Relaxed structures from a DFT study of B on C's site at the Si core of the basal 90° Shockley partial in SiC (P63mc)

They can include metastable forms and reference structures, such as a clean host or a free molecule. Learned potentials proposed many of the starting structures, and made any amorphous part.

The defect in the dipole's cell (BC447Si448, charge +1), relaxed in r2SCAN:
896
Lattice="19.5304 -20.1947 -1.4829 17.7455 20.1947 1.5496 0 0 12.3107" pbc="T T T"
C 7.011 -2.978 -0.084
Si 5.332 -2.253 -0.102
C 19.105 -17.969 -0.027
Si 20.904 -17.345 -0.03
C 20.984 -15.451 -0.008
C 15.691 -15.422 -0.007
Si 17.467 -14.798 -0.003
Si 22.778 -14.828 -0.002
C 17.499 -12.906 0.016
C 22.814 -12.923 0.023
Si 15.739 -12.271 0.018
Si 21.043 -12.286 0.022
Si 26.389 -12.318 0.045
C 10.428 -10.412 0.025
C 15.735 -10.394 0.035
C 21.051 -10.391 0.04
Si 13.963 -9.774 0.035
Si 19.273 -9.759 0.041
Si 24.619 -9.751 0.047
C 8.647 -7.949 0.005
Si 10.419 -7.354 0.038
C 31.817 -5.322 0.033
Si 6.934 -4.851 -0.032
Si 28.188 -4.587 0.035
C 33.75 -2.814 0.006
C 28.182 -2.605 0.04
Si 31.986 -2.163 -0.005
C 26.398 -10.401 0.051
C 13.94 -7.898 0.052
C 19.249 -7.863 0.059
C 24.615 -7.832 0.061
C 29.977 -7.839 0.056
Si 15.696 -7.257 0.06
Si 21.021 -7.232 0.063
Si 26.4 -7.181 0.06
C 10.411 -5.506 0.062
C 15.643 -5.374 0.083
C 20.967 -5.339 0.082
C 26.384 -5.255 0.072
Si 12.138 -4.817 0.084
Si 17.391 -4.727 0.086
Si 22.736 -4.695 0.085
C 12.083 -2.933 0.131
C 17.277 -2.835 0.108
C 22.618 -2.796 0.11
Si 15.48 -2.219 0.12
Si 20.793 -2.191 0.107
Si 26.238 -2.09 0.116
C 15.257 -0.334 0.147
C 20.594 -0.303 0.117
Si 18.775 0.324 0.115
Si 10.32 -2.406 0.156
Si 13.428 0.279 0.195
Si 24.063 0.372 0.179
C 25.856 -0.222 0.275
C 9.897 -0.573 0.452
C 8.309 -0.558 1.101
C 29.635 -0.195 1.342
C 4.436 -2.875 1.449
Si 7.89 -2.39 1.442
C 2.928 -0.318 1.416
Si 4.759 0.293 1.367
C 4.937 2.183 1.431
Si 6.778 2.767 1.439
Si 18.248 -17.331 1.514
C 23.656 -15.472 1.533
C 18.328 -15.44 1.532
Si 14.836 -14.771 1.534
Si 20.112 -14.811 1.535
Si 7.766 -7.347 1.538
C 7.779 -5.493 1.521
C 31.005 -2.761 1.541
Si 2.713 -2.213 1.453
Si 34.678 -2.189 1.536
Si 29.211 -2.063 1.521
C 34.887 -0.292 1.508
Si 36.689 0.334 1.511
Si 31.424 0.386 1.455
C 31.593 2.277 1.515
Si 33.368 2.886 1.524
Si 28.167 3.033 1.541
C 6.82 4.674 1.494
C 28.179 4.876 1.549
Si 29.95 5.46 1.548
Si 10.431 10.43 1.545
C 15.8 12.31 1.531
C 21.099 12.285 1.534
Si 17.584 12.932 1.528
Si 22.87 12.89 1.535
Si 12.242 12.968 1.531
C 17.644 14.825 1.507
C 22.908 14.765 1.512
Si 14.102 15.48 1.509
Si 19.435 15.452 1.502
C 19.554 17.35 1.471
Si 17.812 17.995 1.475
C 14.857 -12.891 1.553
C 20.15 -12.913 1.556
C 25.487 -12.948 1.577
Si 13.093 -12.265 1.555
Si 18.384 -12.281 1.558
Si 23.713 -12.296 1.567
C 13.087 -10.402 1.57
C 18.388 -10.393 1.576
C 23.724 -10.391 1.582
Si 11.313 -9.802 1.567
Si 16.614 -9.762 1.577
Si 21.942 -9.755 1.582
Si 27.291 -9.751 1.592
C 11.301 -7.943 1.578
C 16.587 -7.874 1.596
C 21.927 -7.851 1.599
C 27.296 -7.822 1.598
Si 13.053 -7.295 1.593
Si 18.351 -7.242 1.601
Si 23.707 -7.212 1.602
Si 29.082 -7.179 1.589
C 13.018 -5.423 1.619
C 18.294 -5.354 1.621
C 23.664 -5.31 1.619
C 29.096 -5.243 1.58
Si 9.541 -4.916 1.602
Si 14.751 -4.751 1.627
Si 20.052 -4.715 1.624
Si 25.447 -4.65 1.62
Si 30.927 -4.667 1.567
C 19.933 -2.82 1.643
Si 18.124 -2.202 1.647
C 10.511 2.084 1.647
C 15.94 2.202 1.645
C 21.249 2.23 1.635
C 26.433 2.392 1.632
Si 12.304 2.769 1.645
Si 17.7 2.838 1.633
Si 22.982 2.881 1.634
C 12.238 4.671 1.602
C 17.616 4.726 1.606
C 22.921 4.763 1.604
Si 8.627 5.285 1.56
Si 14.021 5.331 1.601
Si 19.378 5.367 1.601
Si 24.659 5.44 1.592
C 8.636 7.216 1.554
C 13.993 7.238 1.577
C 19.34 7.259 1.58
C 24.642 7.306 1.576
C 29.954 7.325 1.564
Si 12.205 7.861 1.568
Si 17.558 7.881 1.576
Si 22.867 7.9 1.577
Si 28.18 7.929 1.566
C 12.208 9.774 1.55
C 17.551 9.771 1.556
C 22.856 9.769 1.561
Si 15.775 10.407 1.55
Si 21.087 10.4 1.555
Si 26.396 10.385 1.566
C 9.557 -3.086 1.666
C 14.651 -2.859 1.657
C 25.352 -2.746 1.653
Si 12.867 -2.259 1.679
Si 23.487 -2.163 1.652
C 17.926 -0.316 1.657
C 23.222 -0.28 1.693
Si 16.108 0.309 1.675
Si 21.42 0.339 1.664
C 12.578 -0.377 1.761
Si 10.705 0.186 1.891
Si 26.627 0.545 1.865
Si 7.492 0.207 2.748
Si 28.832 0.55 2.828
C 5.619 -0.36 2.877
Si 20.902 -17.345 3.048
Si 6.934 -4.851 3.045
C 7.011 -2.978 2.994
Si 5.333 -2.253 2.975
C 32.239 -0.265 3.005
Si 2.073 0.321 2.966
Si 34.038 0.35 3.038
C 7.685 2.104 2.968
C 2.24 2.213 2.987
Si 4.056 2.826 2.979
Si 5.931 5.331 3.034
C 14.978 14.839 3.05
C 20.289 14.808 3.046
Si 22.07 15.423 3.042
Si 16.78 15.463 3.044
C 16.9 17.362 3.021
C 19.099 -17.969 3.051
C 20.982 -15.452 3.07
C 15.688 -15.423 3.07
Si 17.465 -14.799 3.073
Si 22.777 -14.828 3.075
C 17.498 -12.907 3.093
C 22.814 -12.923 3.1
Si 15.738 -12.272 3.095
Si 21.042 -12.286 3.099
Si 26.389 -12.317 3.123
C 10.428 -10.414 3.104
C 15.735 -10.395 3.112
C 21.051 -10.391 3.117
C 26.398 -10.399 3.128
Si 13.963 -9.775 3.113
Si 19.272 -9.759 3.118
Si 24.619 -9.75 3.125
C 8.647 -7.95 3.083
C 13.94 -7.899 3.13
C 19.249 -7.863 3.136
C 24.614 -7.832 3.138
C 29.974 -7.831 3.129
Si 10.419 -7.354 3.116
Si 15.695 -7.257 3.138
Si 21.021 -7.232 3.14
Si 26.4 -7.183 3.14
C 10.412 -5.506 3.139
C 31.815 -5.32 3.108
Si 28.181 -4.586 3.113
C 33.738 -2.813 3.078
C 28.169 -2.603 3.082
Si 31.97 -2.159 3.066
C 34.206 2.24 3.06
C 29.01 2.398 3.053
Si 9.545 2.692 3.138
Si 30.77 2.95 3.055
C 9.528 4.625 3.118
C 14.937 4.709 3.145
C 20.276 4.739 3.145
C 25.544 4.838 3.131
C 30.813 4.82 3.08
Si 11.321 5.295 3.131
Si 16.709 5.354 3.14
Si 22.027 5.387 3.138
Si 27.297 5.478 3.093
C 11.311 7.218 3.109
C 16.672 7.251 3.118
C 21.996 7.27 3.119
C 27.294 7.333 3.103
Si 9.53 7.861 3.094
Si 14.884 7.872 3.113
Si 20.218 7.886 3.116
Si 25.518 7.92 3.112
C 9.536 9.783 3.083
C 14.883 9.771 3.093
C 20.207 9.769 3.097
C 25.51 9.777 3.106
Si 13.105 10.413 3.087
Si 18.437 10.405 3.092
Si 23.736 10.39 3.098
C 13.129 12.325 3.072
C 18.457 12.3 3.071
C 23.738 12.261 3.079
Si 14.92 12.942 3.068
Si 20.233 12.92 3.069
C 15.643 -5.374 3.161
C 20.966 -5.339 3.159
C 26.383 -5.259 3.151
Si 12.138 -4.817 3.161
Si 17.391 -4.727 3.164
Si 22.736 -4.697 3.163
C 12.083 -2.933 3.208
C 17.277 -2.834 3.185
C 22.618 -2.8 3.186
Si 10.32 -2.406 3.233
Si 15.48 -2.218 3.198
Si 20.789 -2.19 3.184
Si 26.226 -2.088 3.193
C 15.258 -0.333 3.224
C 20.575 -0.304 3.198
Si 18.767 0.323 3.195
Si 24.037 0.37 3.244
C 13.247 2.17 3.196
C 18.605 2.215 3.176
C 23.864 2.262 3.177
Si 15.02 2.818 3.18
Si 20.353 2.854 3.169
Si 25.561 2.981 3.158
C 25.828 -0.225 3.344
Si 13.428 0.279 3.272
C 9.897 -0.574 3.53
C 8.309 -0.558 4.178
C 29.617 -0.2 4.405
Si 4.76 0.293 4.445
C 4.437 -2.875 4.527
Si 7.89 -2.39 4.519
Si 2.714 -2.214 4.531
C 2.93 -0.318 4.494
Si 31.401 0.388 4.516
C 4.938 2.183 4.509
Si 6.779 2.767 4.516
C 18.003 19.892 4.534
Si 18.245 -17.331 4.592
C 23.656 -15.473 4.61
C 18.325 -15.441 4.61
Si 14.835 -14.771 4.61
Si 20.111 -14.811 4.612
C 14.855 -12.892 4.631
C 20.15 -12.913 4.634
Si 13.092 -12.267 4.632
Si 18.384 -12.281 4.635
Si 23.712 -12.297 4.644
C 13.087 -10.404 4.648
Si 11.313 -9.803 4.645
Si 7.766 -7.348 4.616
C 7.779 -5.493 4.599
Si 30.923 -4.668 4.643
C 30.995 -2.762 4.612
Si 34.668 -2.189 4.611
Si 29.2 -2.069 4.58
C 34.861 -0.29 4.589
Si 36.678 0.334 4.591
C 31.585 2.275 4.587
Si 33.362 2.886 4.597
Si 28.163 3.037 4.597
C 6.82 4.674 4.572
C 28.177 4.877 4.621
Si 8.627 5.285 4.638
Si 29.949 5.46 4.619
C 8.635 7.216 4.632
C 29.954 7.324 4.64
Si 12.204 7.862 4.646
Si 28.18 7.927 4.643
C 12.207 9.775 4.628
C 17.551 9.771 4.634
C 22.856 9.768 4.639
Si 10.43 10.433 4.621
Si 15.776 10.407 4.629
Si 21.087 10.399 4.633
Si 26.396 10.384 4.643
C 15.801 12.309 4.61
C 21.099 12.285 4.612
Si 17.584 12.932 4.607
Si 22.87 12.889 4.613
Si 12.243 12.969 4.607
C 17.645 14.825 4.587
C 22.908 14.765 4.59
Si 14.1 15.481 4.584
Si 19.435 15.452 4.58
C 19.555 17.35 4.551
Si 17.813 17.995 4.554
C 25.487 -12.948 4.654
C 18.387 -10.393 4.653
C 23.724 -10.391 4.659
Si 16.614 -9.763 4.655
Si 21.942 -9.756 4.66
Si 27.291 -9.752 4.67
C 11.301 -7.943 4.655
C 16.587 -7.874 4.673
C 21.926 -7.852 4.676
C 27.295 -7.822 4.676
Si 13.053 -7.295 4.67
Si 18.351 -7.242 4.678
Si 23.705 -7.214 4.681
Si 29.081 -7.18 4.666
C 13.018 -5.423 4.696
C 18.293 -5.354 4.698
C 23.662 -5.312 4.697
C 29.093 -5.244 4.652
Si 9.541 -4.916 4.679
Si 14.751 -4.751 4.704
Si 20.052 -4.715 4.702
Si 25.444 -4.657 4.699
C 9.557 -3.086 4.744
C 14.651 -2.858 4.735
C 19.932 -2.82 4.722
C 25.344 -2.753 4.726
Si 18.123 -2.202 4.725
Si 23.48 -2.168 4.729
C 17.923 -0.315 4.739
Si 21.404 0.339 4.74
C 10.511 2.084 4.725
C 15.94 2.202 4.723
C 21.247 2.231 4.713
C 26.426 2.399 4.695
Si 12.305 2.769 4.723
Si 17.7 2.838 4.711
Si 22.978 2.885 4.705
C 12.238 4.671 4.68
C 17.616 4.726 4.684
C 22.921 4.765 4.681
Si 14.021 5.331 4.678
Si 19.377 5.367 4.679
Si 24.66 5.439 4.667
C 13.993 7.238 4.655
C 19.34 7.259 4.658
C 24.643 7.304 4.655
Si 17.557 7.881 4.654
Si 22.867 7.899 4.654
Si 12.867 -2.259 4.757
C 12.579 -0.377 4.839
C 23.203 -0.283 4.764
Si 16.107 0.309 4.755
Si 26.603 0.553 4.894
Si 10.705 0.186 4.968
Si 7.493 0.207 5.826
Si 28.791 0.57 5.855
C 5.62 -0.36 5.955
Si 2.073 0.321 6.041
C 7.686 2.104 6.045
C 19.1 -17.969 6.127
Si 20.902 -17.345 6.124
C 20.982 -15.452 6.147
C 15.685 -15.419 6.148
Si 6.934 -4.851 6.123
C 7.011 -2.979 6.071
C 28.164 -2.611 6.124
Si 5.333 -2.253 6.053
Si 31.957 -2.164 6.143
C 32.18 -0.261 6.094
Si 34.021 0.355 6.123
C 2.239 2.212 6.063
C 34.196 2.242 6.139
C 29.005 2.4 6.114
Si 4.056 2.826 6.056
Si 30.766 2.955 6.12
Si 5.931 5.331 6.112
C 13.128 12.327 6.149
C 18.458 12.3 6.149
Si 14.92 12.943 6.145
Si 20.234 12.92 6.147
C 14.976 14.842 6.127
C 20.289 14.808 6.124
Si 22.07 15.423 6.12
Si 16.778 15.465 6.121
C 16.894 17.365 6.097
Si 17.465 -14.797 6.152
Si 22.777 -14.828 6.152
C 17.498 -12.906 6.171
C 22.813 -12.923 6.177
Si 15.737 -12.272 6.172
Si 21.042 -12.287 6.176
Si 26.389 -12.318 6.2
C 10.428 -10.414 6.181
C 15.735 -10.395 6.19
C 21.051 -10.392 6.194
C 26.398 -10.401 6.205
Si 13.963 -9.775 6.19
Si 19.272 -9.759 6.196
Si 24.619 -9.752 6.203
C 8.648 -7.95 6.161
C 13.94 -7.899 6.207
C 19.248 -7.863 6.214
C 24.613 -7.834 6.216
C 29.975 -7.838 6.202
Si 10.419 -7.354 6.193
Si 15.695 -7.257 6.215
Si 21.021 -7.232 6.218
Si 26.399 -7.185 6.22
C 10.412 -5.507 6.217
C 15.643 -5.374 6.238
C 20.965 -5.339 6.237
C 26.38 -5.259 6.231
C 31.81 -5.316 6.185
Si 12.138 -4.817 6.239
Si 17.391 -4.727 6.242
Si 22.735 -4.698 6.243
Si 28.181 -4.593 6.193
C 33.731 -2.806 6.151
Si 9.545 2.692 6.216
Si 20.354 2.855 6.248
Si 25.562 2.985 6.215
C 9.528 4.624 6.195
C 14.937 4.709 6.223
C 20.277 4.739 6.223
C 25.547 4.834 6.211
C 30.81 4.82 6.155
Si 11.321 5.295 6.209
Si 16.709 5.354 6.218
Si 22.027 5.388 6.216
Si 27.302 5.469 6.172
C 11.311 7.218 6.187
C 16.672 7.252 6.196
C 21.996 7.27 6.196
C 27.296 7.325 6.183
Si 9.53 7.861 6.171
Si 14.884 7.872 6.191
Si 20.218 7.887 6.194
Si 25.52 7.917 6.19
C 9.536 9.783 6.159
C 14.883 9.771 6.171
C 20.207 9.769 6.175
C 25.511 9.774 6.183
Si 13.105 10.414 6.165
Si 18.437 10.405 6.169
Si 23.737 10.389 6.175
C 23.739 12.26 6.157
C 12.083 -2.933 6.286
C 17.277 -2.834 6.264
C 22.612 -2.798 6.265
Si 10.32 -2.406 6.311
Si 15.48 -2.218 6.276
Si 20.788 -2.19 6.263
Si 26.223 -2.12 6.268
C 15.257 -0.333 6.303
C 20.58 -0.303 6.283
Si 18.768 0.324 6.277
Si 23.998 0.377 6.302
C 13.247 2.17 6.274
C 18.607 2.216 6.255
C 23.865 2.266 6.253
Si 15.019 2.818 6.258
C 25.805 -0.238 6.374
Si 13.428 0.279 6.351
C 9.897 -0.574 6.607
C 8.31 -0.558 7.256
C 29.398 -0.165 7.513
Si 4.76 0.293 7.522
C 4.436 -2.875 7.604
Si 7.89 -2.39 7.597
Si 2.713 -2.214 7.608
C 2.93 -0.318 7.57
Si 31.408 0.43 7.617
C 4.938 2.183 7.586
Si 6.779 2.767 7.594
C 6.82 4.674 7.649
C 19.553 17.35 7.627
Si 17.81 17.995 7.63
C 18.003 19.892 7.607
Si 18.249 -17.329 7.668
C 23.656 -15.473 7.687
C 18.327 -15.439 7.687
Si 14.837 -14.771 7.692
Si 20.113 -14.811 7.69
C 14.854 -12.893 7.709
C 20.15 -12.913 7.711
C 25.487 -12.948 7.732
Si 13.091 -12.267 7.71
Si 18.385 -12.28 7.713
Si 23.712 -12.298 7.722
C 13.087 -10.404 7.724
C 18.388 -10.393 7.731
C 23.723 -10.394 7.736
Si 11.313 -9.802 7.722
Si 16.614 -9.762 7.732
Si 21.942 -9.757 7.737
Si 27.29 -9.754 7.748
C 11.301 -7.943 7.732
Si 7.766 -7.348 7.693
Si 13.053 -7.295 7.748
Si 29.082 -7.186 7.739
C 7.779 -5.494 7.676
C 29.095 -5.27 7.722
Si 30.91 -4.661 7.719
C 30.996 -2.74 7.677
Si 34.666 -2.188 7.686
Si 29.171 -2.085 7.662
C 34.871 -0.29 7.655
Si 36.683 0.334 7.662
C 31.571 2.296 7.67
Si 33.366 2.894 7.678
Si 28.181 3.007 7.673
C 28.178 4.85 7.705
Si 8.627 5.285 7.716
Si 24.662 5.437 7.748
Si 29.948 5.453 7.698
C 8.636 7.216 7.709
C 13.993 7.238 7.732
C 19.34 7.259 7.736
C 24.644 7.302 7.733
C 29.952 7.318 7.719
Si 12.204 7.861 7.724
Si 17.557 7.881 7.732
Si 22.867 7.898 7.732
Si 28.18 7.927 7.721
C 12.208 9.774 7.705
C 17.551 9.771 7.712
C 22.857 9.767 7.717
Si 10.43 10.431 7.696
Si 15.775 10.407 7.706
Si 21.088 10.399 7.71
Si 26.397 10.384 7.721
C 15.8 12.31 7.687
C 21.1 12.284 7.69
Si 17.584 12.932 7.684
Si 22.871 12.889 7.691
Si 12.24 12.971 7.685
C 17.644 14.826 7.664
C 22.908 14.764 7.667
Si 14.095 15.484 7.661
Si 19.435 15.452 7.658
C 16.587 -7.874 7.751
C 21.925 -7.853 7.754
C 27.294 -7.829 7.753
Si 18.351 -7.242 7.756
Si 23.704 -7.216 7.759
C 13.018 -5.423 7.774
C 18.293 -5.355 7.776
C 23.66 -5.314 7.775
Si 9.541 -4.916 7.757
Si 14.751 -4.751 7.782
Si 20.052 -4.716 7.78
Si 25.444 -4.657 7.787
C 9.557 -3.086 7.821
C 14.651 -2.859 7.813
C 19.933 -2.821 7.801
C 25.327 -2.745 7.805
Si 12.867 -2.259 7.835
Si 18.124 -2.202 7.804
Si 23.484 -2.172 7.807
C 17.923 -0.316 7.818
Si 16.106 0.309 7.833
Si 21.416 0.342 7.826
C 10.511 2.084 7.803
C 15.94 2.202 7.801
C 21.253 2.232 7.792
C 26.442 2.371 7.769
Si 12.304 2.769 7.801
Si 17.7 2.838 7.79
Si 22.981 2.892 7.785
C 12.238 4.671 7.758
C 17.616 4.726 7.762
C 22.922 4.767 7.759
Si 14.021 5.331 7.756
Si 19.377 5.368 7.757
C 12.578 -0.377 7.917
C 23.236 -0.275 7.856
Si 26.4 0.566 7.879
Si 10.705 0.186 8.046
Si 7.493 0.207 8.903
C 5.619 -0.36 9.032
C 7.011 -2.979 9.149
Si 5.333 -2.253 9.13
Si 2.073 0.321 9.118
Si 29.067 0.57 9.136
C 7.685 2.104 9.123
C 2.24 2.213 9.14
Si 4.057 2.826 9.133
C 19.102 -17.969 9.204
Si 20.904 -17.345 9.201
C 20.983 -15.451 9.225
C 15.692 -15.418 9.226
Si 17.468 -14.796 9.23
Si 22.778 -14.828 9.23
C 17.499 -12.905 9.249
C 8.647 -7.95 9.238
Si 6.934 -4.851 9.2
C 33.731 -2.806 9.231
B 28.16 -2.613 9.249
Si 31.956 -2.162 9.22
C 32.216 -0.255 9.153
Si 34.039 0.354 9.187
C 34.202 2.244 9.213
C 28.989 2.378 9.229
Si 30.785 2.961 9.228
C 30.805 4.819 9.24
Si 5.931 5.331 9.189
Si 9.53 7.862 9.249
C 9.537 9.783 9.237
C 14.882 9.772 9.248
Si 13.104 10.414 9.242
Si 18.437 10.405 9.247
C 13.126 12.328 9.226
C 18.457 12.3 9.226
C 23.739 12.26 9.235
Si 14.918 12.945 9.222
Si 20.233 12.92 9.224
C 14.974 14.844 9.203
C 20.289 14.808 9.201
Si 22.07 15.423 9.197
Si 16.777 15.465 9.198
C 16.892 17.365 9.174
C 22.814 -12.923 9.255
Si 15.738 -12.272 9.251
Si 21.043 -12.286 9.255
Si 26.389 -12.318 9.278
C 10.428 -10.413 9.258
C 15.735 -10.395 9.267
C 21.051 -10.392 9.272
C 26.397 -10.402 9.284
Si 13.963 -9.775 9.268
Si 19.273 -9.759 9.274
Si 24.616 -9.755 9.28
C 13.94 -7.899 9.284
C 19.248 -7.863 9.292
C 24.608 -7.844 9.294
C 29.973 -7.834 9.284
Si 10.419 -7.354 9.271
Si 15.695 -7.257 9.293
Si 21.021 -7.233 9.296
Si 26.391 -7.194 9.296
C 10.412 -5.506 9.295
C 15.643 -5.374 9.316
C 20.966 -5.34 9.315
C 26.368 -5.293 9.309
C 31.809 -5.314 9.26
Si 12.138 -4.817 9.317
Si 17.391 -4.728 9.32
Si 22.735 -4.698 9.32
Si 28.179 -4.614 9.277
C 17.276 -2.835 9.342
C 22.619 -2.799 9.345
Si 20.792 -2.192 9.342
Si 26.247 -2.107 9.35
C 18.609 2.216 9.332
C 23.874 2.28 9.331
Si 9.545 2.692 9.294
Si 15.019 2.818 9.335
Si 20.356 2.855 9.326
Si 25.578 2.978 9.34
C 9.528 4.624 9.273
C 14.937 4.709 9.301
C 20.277 4.739 9.3
C 25.554 4.828 9.284
Si 11.321 5.295 9.287
Si 16.709 5.354 9.296
Si 22.028 5.388 9.296
Si 27.305 5.471 9.252
C 11.311 7.217 9.265
C 16.672 7.252 9.273
C 21.996 7.27 9.274
C 27.297 7.326 9.257
Si 14.884 7.872 9.268
Si 20.218 7.886 9.271
Si 25.52 7.917 9.267
C 20.208 9.769 9.252
C 25.512 9.774 9.261
Si 23.737 10.389 9.253
C 12.083 -2.933 9.364
Si 10.32 -2.406 9.389
Si 15.48 -2.219 9.354
C 15.257 -0.334 9.381
C 20.586 -0.304 9.359
Si 13.427 0.279 9.428
Si 18.771 0.324 9.354
Si 24.054 0.412 9.391
C 13.247 2.17 9.352
C 26.018 -0.187 9.475
C 9.897 -0.573 9.685
C 8.309 -0.558 10.334
C 2.929 -0.318 10.648
C 29.693 -0.191 10.641
Si 4.759 0.293 10.6
Si 18.252 -17.329 10.748
C 4.436 -2.875 10.681
Si 7.89 -2.39 10.675
Si 2.713 -2.213 10.686
C 34.875 -0.29 10.731
Si 36.685 0.334 10.739
Si 31.475 0.401 10.719
C 4.938 2.183 10.664
Si 6.779 2.767 10.671
C 6.82 4.674 10.727
C 17.643 14.826 10.74
C 22.908 14.764 10.745
Si 14.094 15.485 10.739
Si 19.434 15.452 10.735
C 19.553 17.35 10.704
Si 17.81 17.995 10.707
C 18.004 19.892 10.682
C 23.657 -15.472 10.765
C 18.33 -15.439 10.765
Si 14.838 -14.768 10.77
Si 20.113 -14.81 10.768
C 14.857 -12.89 10.787
C 20.151 -12.912 10.789
C 25.487 -12.948 10.81
Si 13.094 -12.265 10.789
Si 18.385 -12.28 10.791
Si 23.712 -12.298 10.801
C 13.087 -10.402 10.803
C 18.388 -10.393 10.809
C 23.723 -10.394 10.816
Si 11.313 -9.802 10.8
Si 16.614 -9.762 10.81
Si 21.942 -9.756 10.815
Si 27.291 -9.753 10.826
C 11.301 -7.943 10.81
C 16.587 -7.874 10.829
C 21.926 -7.852 10.832
C 27.295 -7.829 10.832
Si 7.766 -7.347 10.771
Si 13.053 -7.295 10.825
Si 18.351 -7.242 10.834
Si 23.706 -7.214 10.835
Si 29.084 -7.186 10.829
C 7.779 -5.493 10.754
C 29.102 -5.272 10.824
Si 9.541 -4.916 10.835
Si 25.447 -4.65 10.848
Si 30.923 -4.67 10.804
C 31.031 -2.765 10.79
Si 34.67 -2.188 10.765
Si 29.235 -2.081 10.773
C 31.597 2.287 10.753
Si 33.376 2.894 10.76
Si 28.164 3.038 10.8
C 12.238 4.671 10.835
C 17.616 4.726 10.839
C 22.924 4.765 10.837
C 28.181 4.875 10.783
Si 8.627 5.285 10.793
Si 14.02 5.331 10.834
Si 19.377 5.368 10.835
Si 24.664 5.436 10.827
Si 29.95 5.462 10.787
C 8.636 7.216 10.787
C 13.993 7.238 10.81
C 19.34 7.259 10.813
C 24.645 7.301 10.808
C 29.954 7.325 10.797
Si 12.204 7.862 10.802
Si 17.557 7.881 10.809
Si 22.868 7.898 10.81
Si 28.18 7.928 10.799
C 12.207 9.775 10.783
C 17.55 9.772 10.789
C 22.857 9.767 10.794
Si 10.43 10.433 10.776
Si 15.775 10.408 10.783
Si 21.088 10.399 10.788
Si 26.396 10.384 10.799
C 15.799 12.31 10.764
C 21.1 12.284 10.767
Si 17.583 12.932 10.761
Si 22.871 12.889 10.768
Si 12.238 12.973 10.761
C 13.018 -5.423 10.851
C 18.293 -5.355 10.854
C 23.663 -5.312 10.853
Si 14.751 -4.751 10.86
Si 20.052 -4.716 10.858
C 9.557 -3.086 10.899
C 14.651 -2.859 10.89
C 19.933 -2.821 10.878
C 25.335 -2.737 10.889
Si 12.867 -2.259 10.912
Si 18.124 -2.203 10.881
Si 23.495 -2.171 10.887
C 17.924 -0.316 10.894
C 23.273 -0.278 10.917
Si 16.107 0.309 10.91
Si 21.434 0.343 10.891
C 10.511 2.084 10.881
C 15.94 2.202 10.878
C 21.257 2.231 10.867
C 26.438 2.397 10.877
Si 12.304 2.769 10.878
Si 17.701 2.838 10.867
Si 22.986 2.888 10.874
C 12.578 -0.377 10.994
Si 10.705 0.186 11.124
Si 26.67 0.561 11.128
Si 7.492 0.207 11.981
C 5.618 -0.36 12.11
Si 28.861 0.563 12.104
Si 2.073 0.321 12.196
C 7.685 2.104 12.201
C 2.24 2.213 12.218
Si 4.057 2.826 12.211
C 32.265 -0.266 12.251
Si 34.056 0.351 12.278
C 34.211 2.242 12.294
C 29.019 2.408 12.301
Si 30.778 2.957 12.302
C 30.816 4.824 12.316
Si 5.931 5.331 12.267
Si 27.299 5.477 12.333
C 11.311 7.217 12.342
C 27.295 7.332 12.336
Si 9.531 7.862 12.327
Si 14.884 7.872 12.346
Si 20.218 7.887 12.349
Si 25.519 7.919 12.345
C 9.537 9.783 12.316
C 14.882 9.772 12.326
C 20.207 9.769 12.33
C 25.51 9.776 12.338
Si 13.104 10.414 12.319
Si 18.437 10.405 12.324
Si 23.736 10.39 12.331
C 13.126 12.328 12.303
C 18.457 12.3 12.303
C 23.739 12.261 12.312
Si 14.918 12.944 12.299
Si 20.233 12.92 12.302
C 14.975 14.842 12.28
C 20.289 14.808 12.279
Si 22.07 15.423 12.275
Si 16.778 15.465 12.276
C 16.895 17.364 12.251
C 13.247 2.17 12.429
C 18.609 2.215 12.408
C 23.87 2.263 12.413
Si 9.545 2.692 12.371
Si 15.019 2.818 12.412
Si 20.356 2.853 12.404
Si 25.566 2.981 12.411
C 9.528 4.624 12.351
C 14.937 4.709 12.378
C 20.277 4.738 12.377
C 25.546 4.837 12.367
Si 11.321 5.295 12.364
Si 16.709 5.354 12.373
Si 22.028 5.387 12.373
C 16.672 7.252 12.351
C 21.997 7.27 12.352
C 18.004 19.892 13.761
